Relaxed surfaces of Ti7Sn4 (R-3m)

Miller indices refer to the conventional cell with roughly a = 5.7 Å, c = 22.3 Å. A slab's termination, or an adsorbate's site, needn't be the most stable one. Unless it was free, the lattice is the bulk crystal's, which may come from another functional.

A (02-21) slab with H added as an adsorbate (HSn32Ti56), relaxed in RPBE with the first 44 atoms held:
89
Lattice="11.5468 0 0 -2.8867 15.098 0 0 0 23.8042" pbc="T T F"
Sn 0 14.908 6.324
Sn 5.773 14.908 6.324
Sn 2.887 4.615 6.356
Sn 8.66 4.615 6.356
Sn 2.887 9.93 6.822
Sn 8.66 9.93 6.822
Ti 0 4.666 6.852
Ti 5.773 4.666 6.852
Ti -1.316 12.378 6.857
Ti 1.316 12.378 6.857
Ti 4.457 12.378 6.857
Ti 7.09 12.378 6.857
Ti 1.477 2.219 7.216
Ti 4.296 2.219 7.216
Ti 7.251 2.219 7.216
Ti 10.07 2.219 7.216
Ti 0 9.729 7.247
Ti 5.773 9.729 7.247
Ti 2.887 7.191 7.656
Ti 8.66 7.191 7.656
Sn 2.887 14.736 7.657
Sn 8.66 14.736 7.657
Sn 0 7.071 8.499
Sn 5.773 7.071 8.499
Ti 1.466 4.633 9.097
Ti 4.307 4.633 9.097
Ti 7.24 4.633 9.097
Ti 10.08 4.633 9.097
Ti 2.887 12.066 9.138
Ti 8.66 12.066 9.138
Sn 0 11.74 9.287
Sn 5.773 11.74 9.287
Ti 0 1.977 9.536
Ti 5.773 1.977 9.536
Ti -1.543 9.299 9.544
Ti 1.543 9.299 9.544
Ti 4.231 9.299 9.544
Ti 7.316 9.299 9.544
Ti 0 14.478 9.521
Ti 5.773 14.478 9.521
Sn 2.887 2.15 9.718
Sn 8.66 2.15 9.718
Sn 2.887 6.83 10.497
Sn 8.66 6.83 10.497
Sn 2.884 14.435 10.809
Sn 8.662 14.435 10.808
Sn 0 4.015 11.587
Sn 5.772 4.022 11.589
Ti -0.001 6.787 11.747
Ti 2.885 4.196 11.768
Ti 8.661 4.195 11.771
Ti 5.775 6.795 11.768
Ti -1.544 11.965 11.766
Ti 1.544 11.965 11.766
Ti 4.236 11.971 11.757
Ti 7.311 11.971 11.756
Sn 0 9.526 12.018
Sn 5.773 9.532 12.014
Ti 1.422 1.531 12.211
Ti 4.35 1.534 12.211
Ti 7.192 1.538 12.207
Ti 10.128 1.535 12.208
Ti 2.897 9.207 12.153
Ti 8.65 9.206 12.153
Sn 0.001 14.19 12.81
Sn 5.773 14.201 12.804
Sn 2.876 6.541 13.665
Sn 8.67 6.541 13.665
Ti 2.885 14.085 13.653
Ti 8.662 14.081 13.652
Ti 1.41 3.946 14.087
Ti 10.138 3.949 14.088
Ti 4.358 3.956 14.086
Ti 7.185 3.959 14.087
Ti 0 11.53 14.095
Ti 5.774 11.538 14.059
Ti 8.66 1.507 14.447
Ti 4.452 8.895 14.441
Ti 7.094 8.893 14.441
Ti 2.886 1.497 14.455
Ti -1.327 8.911 14.456
Ti 1.327 8.912 14.456
Sn 2.906 11.348 14.464
Sn 8.641 11.346 14.464
Sn 5.774 1.563 14.947
Sn 0.002 6.37 14.949
Sn -0.001 1.554 14.952
Sn 5.771 6.364 14.966
H 0 10.02 15.343

A (02-21) slab with H added as an adsorbate (HSn32Ti56), relaxed in RPBE with the first 44 atoms held:
89
Lattice="11.5468 0 0 -2.8867 15.098 0 0 0 23.8042" pbc="T T F"
Sn 0 14.908 6.324
Sn 5.773 14.908 6.324
Sn 2.887 4.615 6.356
Sn 8.66 4.615 6.356
Sn 2.887 9.93 6.822
Sn 8.66 9.93 6.822
Ti 0 4.666 6.852
Ti 5.773 4.666 6.852
Ti -1.316 12.378 6.857
Ti 1.316 12.378 6.857
Ti 4.457 12.378 6.857
Ti 7.09 12.378 6.857
Ti 1.477 2.219 7.216
Ti 4.296 2.219 7.216
Ti 7.251 2.219 7.216
Ti 10.07 2.219 7.216
Ti 0 9.729 7.247
Ti 5.773 9.729 7.247
Ti 2.887 7.191 7.656
Ti 8.66 7.191 7.656
Sn 2.887 14.736 7.657
Sn 8.66 14.736 7.657
Sn 0 7.071 8.499
Sn 5.773 7.071 8.499
Ti 1.466 4.633 9.097
Ti 4.307 4.633 9.097
Ti 7.24 4.633 9.097
Ti 10.08 4.633 9.097
Ti 2.887 12.066 9.138
Ti 8.66 12.066 9.138
Sn 0 11.74 9.287
Sn 5.773 11.74 9.287
Ti 0 1.977 9.536
Ti 5.773 1.977 9.536
Ti -1.543 9.299 9.544
Ti 1.543 9.299 9.544
Ti 4.231 9.299 9.544
Ti 7.316 9.299 9.544
Ti 0 14.478 9.521
Ti 5.773 14.478 9.521
Sn 2.887 2.15 9.718
Sn 8.66 2.15 9.718
Sn 2.887 6.83 10.497
Sn 8.66 6.83 10.497
Sn 2.887 14.432 10.807
Sn 8.659 14.432 10.807
Sn -0.002 4.013 11.585
Sn 5.774 4.014 11.585
Ti 2.886 4.196 11.786
Ti 8.66 4.195 11.771
Ti 0.019 6.777 11.8
Ti 5.755 6.779 11.801
Ti -1.544 11.959 11.756
Ti 1.545 11.959 11.755
Ti 4.232 11.965 11.761
Ti 7.315 11.964 11.761
Sn 0 9.519 12.018
Sn 5.773 9.521 12.017
Ti 1.416 1.53 12.213
Ti 4.357 1.531 12.213
Ti 7.199 1.529 12.197
Ti 10.121 1.529 12.198
Ti 2.887 9.204 12.171
Ti 8.66 9.202 12.171
Sn 0.001 14.184 12.802
Sn 5.774 14.189 12.802
Sn 2.886 6.55 13.631
Sn 8.66 6.53 13.657
Ti 2.856 14.091 13.653
Ti 8.693 14.092 13.651
Ti 1.412 3.99 14.085
Ti 4.361 3.991 14.086
Ti 7.177 3.954 14.092
Ti 10.143 3.954 14.092
Ti 0 11.537 14.058
Ti 5.773 11.531 14.06
Ti 2.886 1.513 14.422
Ti 8.66 1.501 14.43
Ti 7.091 8.893 14.45
Ti -1.316 8.895 14.45
Ti 1.313 8.898 14.457
Ti 4.46 8.897 14.457
Sn 2.887 11.346 14.481
Sn 8.66 11.346 14.48
Sn -0.012 1.569 14.935
Sn 5.785 1.57 14.934
Sn -0.011 6.365 14.988
Sn 5.784 6.365 14.988
H 2.887 3.297 15.197

A (02-21) slab with O added as an adsorbate (OSn32Ti56), relaxed in RPBE with the first 44 atoms held:
89
Lattice="11.5468 0 0 -2.8867 15.098 0 0 0 23.8042" pbc="T T F"
Sn 0 14.908 6.324
Sn 5.773 14.908 6.324
Sn 2.887 4.615 6.356
Sn 8.66 4.615 6.356
Sn 2.887 9.93 6.822
Sn 8.66 9.93 6.822
Ti 0 4.666 6.852
Ti 5.773 4.666 6.852
Ti -1.316 12.378 6.857
Ti 1.316 12.378 6.857
Ti 4.457 12.378 6.857
Ti 7.09 12.378 6.857
Ti 1.477 2.219 7.216
Ti 4.296 2.219 7.216
Ti 7.251 2.219 7.216
Ti 10.07 2.219 7.216
Ti 0 9.729 7.247
Ti 5.773 9.729 7.247
Ti 2.887 7.191 7.656
Ti 8.66 7.191 7.656
Sn 2.887 14.736 7.657
Sn 8.66 14.736 7.657
Sn 0 7.071 8.499
Sn 5.773 7.071 8.499
Ti 1.466 4.633 9.097
Ti 4.307 4.633 9.097
Ti 7.24 4.633 9.097
Ti 10.08 4.633 9.097
Ti 2.887 12.066 9.138
Ti 8.66 12.066 9.138
Sn 0 11.74 9.287
Sn 5.773 11.74 9.287
Ti 0 1.977 9.536
Ti 5.773 1.977 9.536
Ti -1.543 9.299 9.544
Ti 1.543 9.299 9.544
Ti 4.231 9.299 9.544
Ti 7.316 9.299 9.544
Ti 0 14.478 9.521
Ti 5.773 14.478 9.521
Sn 2.887 2.15 9.718
Sn 8.66 2.15 9.718
Sn 2.887 6.83 10.497
Sn 8.66 6.83 10.497
Sn 2.87 14.435 10.814
Sn 8.677 14.434 10.818
Sn 0.002 4 11.602
Sn 5.77 3.999 11.602
Ti 2.886 4.222 11.735
Ti 8.659 4.171 11.765
Ti 0.033 6.774 11.755
Ti 5.742 6.772 11.757
Ti -1.546 11.946 11.758
Ti 4.222 11.948 11.758
Ti 7.326 11.944 11.76
Ti 1.544 11.951 11.757
Sn -0.001 9.509 12.023
Sn 5.774 9.509 12.019
Ti 7.208 1.517 12.167
Ti 10.111 1.518 12.166
Ti 2.886 9.197 12.169
Ti 8.661 9.173 12.179
Ti 1.453 1.543 12.264
Ti 4.32 1.541 12.266
Sn -0.003 14.171 12.844
Sn 5.774 14.165 12.779
Sn 2.887 6.533 13.599
Ti 2.858 14.008 13.648
Sn 8.66 6.483 13.668
Ti 8.685 13.992 13.652
Ti 1.441 3.916 14.129
Ti 4.333 3.92 14.13
Ti 7.193 3.888 14.103
Ti 10.128 3.884 14.103
Ti 0 11.516 14.061
Ti 5.776 11.516 14.053
Ti 8.66 1.438 14.44
Ti -1.309 8.842 14.449
Ti 7.085 8.846 14.444
Ti 4.454 8.86 14.449
Ti 1.318 8.856 14.453
Sn 2.886 11.303 14.496
Sn 8.662 11.284 14.5
Ti 2.888 1.389 14.647
Sn -0.076 1.459 14.897
Sn 5.851 1.467 14.901
Sn -0.015 6.321 14.95
Sn 5.789 6.325 14.952
O 2.887 3.229 15.206
